Relaxed crystal structures

Zn3In2Te6 (R3), relaxed in HSE06:
{"group": "R3", "cell": {"a": 7.569, "c": 21.59}, "sites": [["Zn", "9b", 0.0037, 0.3153, 0], ["In", "3a", 0, 0, 0.1632], ["In", "3a", 0, 0, 0.4974], ["Te", "3a", 0, 0, 0.2948], ["Te", "3a", 0, 0, 0.6281], ["Te", "3a", 0, 0, 0.9505], ["Te", "9b", -0.0001, 0.3011, 0.7897]]}

La2GeH2 (I4/mmm), relaxed in HSE06:
{"group": "I4/mmm", "cell": {"a": 3.995, "c": 11.99}, "sites": [["La", "4e", 0, 0, 0.3626], ["Ge", "2a", 0, 0, 0], ["H", "4d", 0, 0.5, 0.25]]}

La2GeH2 (P-3m1), relaxed in HSE06:
{"group": "P-3m1", "cell": {"a": 4.321, "c": 6.887}, "sites": [["La", "2d", "1/3", "2/3", 0.2514], ["Ge", "1a", 0, 0, 0], ["H", "2d", "1/3", "2/3", 0.6136]]}

LuBiS3 (R3c), relaxed in HSE06:
{"group": "R3c", "cell": {"a": 6.969, "c": 18.37}, "sites": [["Lu", "6a", 0, 0, 0], ["Bi", "6a", 0, 0, 0.197], ["S", "18b", 0.0253, 0.3868, 0.2643]]}

LuBiS3 (Pnma), relaxed in HSE06:
{"group": "Pnma", "cell": {"a": 10.873, "b": 3.946, "c": 10.581}, "sites": [["Lu", "4c", 0.4943, 0.25, 0.172], ["Bi", "4c", 0.6762, 0.75, 0.4664], ["S", "4c", 0.6118, 0.75, 0.0581], ["S", "4c", 0.727, 0.25, 0.301], ["S", "4c", 0.4575, 0.75, 0.3584]]}
